Relaxed crystal structures

Ta2Te5 (P63/mmc), relaxed in r2SCAN+rVV10:
{"group": "P6_3/mmc", "cell": {"a": 3.616, "c": 35.621}, "sites": [["Ta", "4f", "1/3", "2/3", 0.6099], ["Te", "2c", "1/3", "2/3", 0.25], ["Te", "4e", 0, 0, 0.0576], ["Te", "4e", 0, 0, 0.1613]]}

Ta2Te5 (P21/m), relaxed in r2SCAN+rVV10:
{"group": "P2_1/m", "cell": {"a": 10.263, "b": 3.646, "c": 11.177, "beta": 111.93}, "sites": [["Ta", "2e", 0.2183, 0.25, 0.1278], ["Ta", "2e", 0.0353, 0.75, 0.4094], ["Te", "2e", 0.0086, 0.75, 0.1375], ["Te", "2e", 0.331, 0.75, 0.9944], ["Te", "2e", 0.4397, 0.75, 0.2597], ["Te", "2e", 0.2459, 0.25, 0.3998], ["Te", "2e", 0.1844, 0.75, 0.6757]]}

Ta2Te5 (Pnma), relaxed in r2SCAN+rVV10:
{"group": "Pnma", "cell": {"a": 19.065, "b": 3.658, "c": 11.133}, "sites": [["Ta", "4c", 0.1092, 0.25, 0.0528], ["Ta", "4c", 0.017, 0.75, 0.3971], ["Te", "4c", 0.0043, 0.75, 0.134], ["Te", "4c", 0.1676, 0.75, 0.8809], ["Te", "4c", 0.2187, 0.75, 0.1112], ["Te", "4c", 0.1215, 0.25, 0.3166], ["Te", "4c", 0.0922, 0.75, 0.6129]]}

Ta2Te5 (P21/m), relaxed in r2SCAN+rVV10:
{"group": "P2_1/m", "cell": {"a": 9.952, "b": 3.667, "c": 22.756, "beta": 112.42}, "sites": [["Ta", "2e", 0.3654, 0.25, 0.205], ["Ta", "2e", 0.0969, 0.25, 0.9276], ["Ta", "2e", 0.1695, 0.75, 0.3406], ["Ta", "2e", 0.9123, 0.75, 0.5689], ["Te", "2e", 0.1465, 0.75, 0.2057], ["Te", "2e", 0.4715, 0.75, 0.1381], ["Te", "2e", 0.5889, 0.75, 0.2751], ["Te", "2e", 0.8835, 0.75, 0.9329], ["Te", "2e", 0.1887, 0.75, 0.8553], ["Te", "2e", 0.3247, 0.75, 0.9916], ["Te", "2e", 0.3862, 0.25, 0.3384], ["Te", "2e", 0.3142, 0.75, 0.4716], ["Te", "2e", 0.1276, 0.25, 0.5641], ["Te", "2e", 0.054, 0.75, 0.7007]]}

Ta2Te5 (C2/m), relaxed in r2SCAN+rVV10:
{"group": "C2/m", "cell": {"a": 15.343, "b": 3.588, "c": 14.561, "beta": 107.85}, "sites": [["Ta", "4i", 0.3279, 0, 0.1518], ["Ta", "4i", 0.7727, 0, 0.4265], ["Te", "4i", 0.6811, 0, 0.0588], ["Te", "4i", 0.9542, 0, 0.1145], ["Te", "4i", 0.8952, 0, 0.3087], ["Te", "4i", 0.1967, 0, 0.2707], ["Te", "4i", 0.6037, 0, 0.4573]]}

Ta2Te5 (C2/m), relaxed in r2SCAN+rVV10:
{"group": "C2/m", "cell": {"a": 14.489, "b": 3.64, "c": 14.48, "beta": 95.42}, "sites": [["Ta", "4i", 0.3389, 0, 0.1409], ["Ta", "4i", 0.763, 0, 0.4179], ["Te", "4i", 0.7172, 0, 0.22], ["Te", "4i", 0.8443, 0, 0.9926], ["Te", "4i", 0.9861, 0, 0.174], ["Te", "4i", 0.3894, 0, 0.347], ["Te", "4i", 0.8817, 0, 0.5808]]}

Ta2Te5 (C2/m), relaxed in r2SCAN+rVV10:
{"group": "C2/m", "cell": {"a": 21.541, "b": 3.642, "c": 11.197, "beta": 116.57}, "sites": [["Ta", "4i", 0.3576, 0, 0.1462], ["Ta", "4i", 0.767, 0, 0.412], ["Te", "4i", 0.7537, 0, 0.1377], ["Te", "4i", 0.9145, 0, 0.0235], ["Te", "4i", 0.9669, 0, 0.2962], ["Te", "4i", 0.3703, 0, 0.4185], ["Te", "4i", 0.8421, 0, 0.6902]]}

Ta2Te5 (Pmm2), relaxed in r2SCAN+rVV10:
{"group": "Pmm2", "cell": {"a": 20.75, "b": 3.665, "c": 10.143}, "sites": [["Ta", "1a", 0, 0, 0], ["Ta", "2f", 0.1367, 0.5, 0.6922], ["Ta", "2e", 0.2269, 0, 0.5458], ["Ta", "2f", 0.363, 0.5, 0.2255], ["Ta", "1c", 0.5, 0, 0.5519], ["Te", "1b", 0, 0.5, 0.7818], ["Te", "2f", 0.0658, 0.5, 0.17], ["Te", "2e", 0.1323, 0, 0.906], ["Te", "2f", 0.2703, 0.5, 0.7323], ["Te", "2e", 0.0938, 0, 0.5066], ["Te", "2f", 0.2308, 0.5, 0.3318], ["Te", "2e", 0.364, 0, 0.444], ["Te", "2e", 0.2856, 0, 0.0809], ["Te", "2e", 0.4275, 0, 0.0577], ["Te", "1d", 0.5, 0.5, 0.3385], ["Te", "2f", 0.4334, 0.5, 0.719]]}

TaWTe5 (P21/m), no spin, relaxed in r2SCAN+rVV10:
{"group": "P2_1/m", "cell": {"a": 10.189, "b": 3.661, "c": 10.947, "beta": 110.16}, "sites": [["Ta", "2e", 0.2166, 0.25, 0.1271], ["W", "2e", 0.0293, 0.75, 0.4111], ["Te", "2e", 0.008, 0.75, 0.1393], ["Te", "2e", 0.3305, 0.75, 0.9913], ["Te", "2e", 0.4332, 0.75, 0.262], ["Te", "2e", 0.2363, 0.25, 0.4006], ["Te", "2e", 0.1817, 0.75, 0.6662]]}

TaWTe5 (C2/m), no spin, relaxed in r2SCAN+rVV10:
{"group": "C2/m", "cell": {"a": 14.765, "b": 3.604, "c": 14.171, "beta": 91.6}, "sites": [["Ta", "4i", 0.329, 0, 0.1415], ["W", "4i", 0.7573, 0, 0.423], ["Te", "4i", 0.7067, 0, 0.2278], ["Te", "4i", 0.8438, 0, 0.9898], ["Te", "4i", 0.9726, 0, 0.1769], ["Te", "4i", 0.3823, 0, 0.3439], ["Te", "4i", 0.8801, 0, 0.5688]]}
